Relaxed structures: Pna21 CdP2(100) on Pm-3m SrTiO3(110)

3 cells of CdP2(100) on 4 of SrTiO3(110), with [010] along [1-10]; the film is strained by +2.1% and +0.6% in the plane and −1.3% along its normal. The learned potential PET-MAD placed the film on the substrate, for up to three pairs of terminations. DFT then relaxed up to 6 Å on each side of the interface, with the rest of the substrate held and the rest of the film rigid, and the same atoms of each slab alone.

The interface (24 Cd, 84 O, 48 P, 28 Sr and 28 Ti atoms), relaxed in r2SCAN+rVV10:
212
Lattice="0 5.5182 0 -15.6079 0 0 0 0 51.2" pbc="T T F"
O -13.654 4.438 6.702
O -9.752 4.438 6.702
O -5.85 4.438 6.702
O -1.948 4.438 6.702
O -15.606 2.602 7.608
O -11.704 2.602 7.608
O -7.802 2.602 7.608
O -3.9 2.602 7.608
Ti -13.656 3.034 7.731
Ti -9.754 3.034 7.731
Ti -5.852 3.034 7.731
Ti -1.95 3.034 7.731
Sr -11.704 0.075 7.784
Sr -7.802 0.075 7.784
Sr -3.901 0.075 7.784
Sr 0.002 0.075 7.784
O -13.656 1.203 9.021
O -9.754 1.203 9.021
O -5.852 1.203 9.021
O -1.95 1.203 9.021
O -13.658 3.964 9.281
O -9.755 3.964 9.281
O -5.854 3.964 9.281
O -1.952 3.964 9.281
Ti -13.655 0.065 10.508
Ti -9.753 0.065 10.508
Ti -5.851 0.065 10.508
Ti -1.949 0.065 10.508
O -11.706 5.502 10.516
O -7.804 5.502 10.516
O -3.902 5.502 10.516
O 0 5.502 10.516
Sr -11.705 2.793 10.554
Sr -7.803 2.793 10.554
Sr -3.901 2.793 10.554
Sr 0.001 2.793 10.554
O -13.657 1.38 11.901
O -9.755 1.38 11.901
O -5.853 1.38 11.901
O -1.951 1.38 11.901
O -13.657 4.139 11.901
O -9.755 4.139 11.901
O -5.853 4.139 11.901
O -1.951 4.139 11.901
Sr -11.706 0 13.28
Sr -7.804 0 13.28
Sr -3.902 0 13.28
Sr 0 0 13.28
Ti -13.657 2.759 13.28
O -11.706 2.759 13.28
Ti -9.755 2.759 13.28
O -7.804 2.759 13.28
Ti -5.853 2.759 13.28
O -3.902 2.759 13.28
Ti -1.951 2.759 13.28
O 0 2.759 13.28
O -13.657 1.38 14.66
O -9.755 1.38 14.66
O -5.853 1.38 14.66
O -1.951 1.38 14.66
O -13.657 4.139 14.66
O -9.755 4.139 14.66
O -5.853 4.139 14.66
O -1.951 4.139 14.66
Ti -13.657 0 16.04
O -11.706 0 16.04
Ti -9.755 0 16.04
O -7.804 0 16.04
Ti -5.853 0 16.04
O -3.902 0 16.04
Ti -1.951 0 16.04
O 0 0 16.04
Sr -11.706 2.759 16.04
Sr -7.804 2.759 16.04
Sr -3.902 2.759 16.04
Sr 0 2.759 16.04
O -13.657 1.38 17.419
O -9.755 1.38 17.419
O -5.853 1.38 17.419
O -1.951 1.38 17.419
O -13.657 4.139 17.419
O -9.755 4.139 17.419
O -5.853 4.139 17.419
O -1.951 4.139 17.419
Sr -11.706 0 18.799
Sr -7.804 0 18.799
Sr -3.902 0 18.799
Sr 0 0 18.799
Ti -13.657 2.759 18.799
O -11.706 2.759 18.799
Ti -9.755 2.759 18.799
O -7.804 2.759 18.799
Ti -5.853 2.759 18.799
O -3.902 2.759 18.799
Ti -1.951 2.759 18.799
O 0 2.759 18.799
O -9.746 4.128 20.129
O -13.671 4.153 20.111
O -5.838 4.191 20.094
O -1.958 4.196 20.085
O -9.752 1.378 20.228
O -13.657 1.397 20.252
O -5.862 1.431 20.273
O -1.942 1.433 20.282
Sr -11.682 2.73 21.509
Sr -15.563 2.758 21.484
Sr -7.867 2.754 21.515
Sr -3.912 2.778 21.463
O -11.71 5.463 21.525
Ti -13.655 0.006 21.582
Ti -9.769 0.004 21.585
Ti -5.862 0.029 21.571
Ti -1.947 0.028 21.583
O -15.604 5.467 21.564
O -7.803 5.463 21.564
O -3.898 5.49 21.565
O -1.932 3.844 22.654
O -13.608 3.853 22.735
O -5.868 3.882 22.688
O -9.805 3.905 22.79
O -13.636 1.077 23.126
O -9.774 1.118 23.076
O -1.94 1.041 23.19
O -5.859 1.06 23.168
Ti -1.955 2.869 24.14
O -7.797 2.581 24.229
O -3.904 2.638 24.178
Ti -5.858 2.875 24.159
O -15.603 2.599 24.262
Ti -13.659 2.858 24.254
Ti -9.759 2.89 24.34
Sr -11.666 0 24.365
Sr -7.86 0.01 24.37
O -11.704 2.505 24.428
Sr -15.558 5.517 24.489
Sr -3.935 5.494 24.457
O -1.933 4.25 25.31
O -5.937 4.191 25.388
O -13.572 4.265 25.351
O -9.769 4.254 25.419
P -9.006 1.671 27.127
P -14.236 1.431 27.155
Cd -12.503 3.401 27.208
Cd -7.149 3.485 27.2
P -3.783 1.494 27.282
Cd -2.081 3.45 27.379
P -8 0.127 28.286
P -13.098 0.073 28.399
P -0.037 2.472 28.534
P -10.5 2.55 28.515
P -2.751 0.078 28.553
P -5.268 2.485 28.616
P -11.51 0.994 29.643
P -6.416 0.953 29.624
P -1.068 0.95 29.702
Cd -14.91 4.584 29.948
Cd -9.739 4.625 29.936
Cd -4.643 4.628 30.021
Cd -12.355 1.851 31.893
Cd -7.153 1.851 31.893
Cd -1.95 1.851 31.893
P -14.127 3.724 32.203
P -8.924 3.724 32.203
P -3.722 3.724 32.203
P -13.135 5.299 33.31
P -7.933 5.299 33.31
P -2.73 5.299 33.31
P -10.532 2.837 33.446
P -5.33 2.837 33.446
P -0.127 2.837 33.446
P -11.522 4.414 34.55
P -6.32 4.414 34.55
P -1.117 4.414 34.55
Cd -14.951 0.764 34.867
Cd -9.748 0.764 34.867
Cd -4.546 0.764 34.867
Cd -12.354 3.531 36.785
Cd -7.151 3.531 36.785
Cd -1.948 3.531 36.785
P -14.124 1.659 37.098
P -8.921 1.659 37.098
P -3.719 1.659 37.098
P -13.136 0.082 38.204
P -7.933 0.082 38.204
P -2.73 0.082 38.204
P -10.537 2.546 38.337
P -5.334 2.546 38.337
P -0.131 2.546 38.337
P -11.521 0.969 39.444
P -6.318 0.969 39.444
P -1.115 0.969 39.444
Cd -14.953 4.614 39.756
Cd -9.75 4.614 39.756
Cd -4.548 4.614 39.756
Cd -12.356 1.863 41.66
Cd -7.154 1.863 41.66
Cd -1.951 1.863 41.66
P -14.125 3.712 41.967
P -8.922 3.712 41.967
P -3.719 3.712 41.967
P -13.053 5.259 43.049
P -7.851 5.259 43.049
P -2.648 5.259 43.049
P -10.559 2.9 43.236
P -5.356 2.9 43.236
P -0.154 2.9 43.236
Cd -15.16 0.639 44.173
Cd -9.957 0.639 44.173
Cd -4.754 0.639 44.173
P -11.665 4.284 44.5
P -6.462 4.284 44.5
P -1.26 4.284 44.5

The strained slab of Pna21 CdP2(100) alone (24 Cd and 48 P atoms), relaxed in r2SCAN+rVV10:
72
Lattice="0 5.5182 0 -15.6079 0 0 0 0 30.72" pbc="T T F"
P -14.26 1.446 6.657
P -9.056 1.446 6.655
P -3.854 1.448 6.654
Cd -12.557 3.322 6.973
Cd -7.354 3.322 6.973
Cd -2.152 3.325 6.972
P -13.153 0.062 7.925
P -7.95 0.062 7.925
P -2.748 0.065 7.925
P -10.443 2.432 8.105
P -5.241 2.433 8.105
P -0.04 2.434 8.105
P -11.525 0.897 9.199
P -6.323 0.897 9.199
P -1.12 0.898 9.199
Cd -14.95 4.56 9.505
Cd -9.747 4.56 9.505
Cd -4.544 4.56 9.505
Cd -12.347 1.789 11.427
Cd -7.144 1.789 11.427
Cd -1.942 1.789 11.427
P -14.119 3.663 11.736
P -8.916 3.663 11.736
P -3.713 3.663 11.736
P -13.127 5.238 12.843
P -7.924 5.238 12.843
P -2.722 5.238 12.843
P -10.524 2.775 12.979
P -5.321 2.775 12.979
P -0.119 2.775 12.979
P -11.514 4.353 14.084
P -6.311 4.353 14.084
P -1.109 4.353 14.084
Cd -14.943 0.703 14.401
Cd -9.74 0.703 14.401
Cd -4.537 0.703 14.401
Cd -12.345 3.47 16.318
Cd -7.142 3.47 16.318
Cd -1.94 3.47 16.318
P -14.116 1.597 16.631
P -8.913 1.597 16.631
P -3.71 1.597 16.631
P -13.127 0.021 17.737
P -7.925 0.021 17.737
P -2.722 0.021 17.737
P -10.528 2.485 17.871
P -5.326 2.485 17.871
P -0.123 2.485 17.871
P -11.512 0.908 18.978
P -6.309 0.908 18.978
P -1.107 0.908 18.978
Cd -14.945 4.553 19.289
Cd -9.742 4.553 19.289
Cd -4.539 4.553 19.289
Cd -12.348 1.802 21.193
Cd -7.145 1.802 21.193
Cd -1.943 1.802 21.193
P -14.116 3.651 21.501
P -8.913 3.651 21.501
P -3.711 3.651 21.501
P -13.045 5.198 22.582
P -7.842 5.198 22.582
P -2.639 5.198 22.582
P -10.55 2.839 22.77
P -5.348 2.839 22.77
P -0.145 2.839 22.77
Cd -15.151 0.578 23.706
Cd -9.948 0.578 23.706
Cd -4.746 0.578 23.706
P -11.656 4.223 24.034
P -6.454 4.223 24.034
P -1.251 4.223 24.034
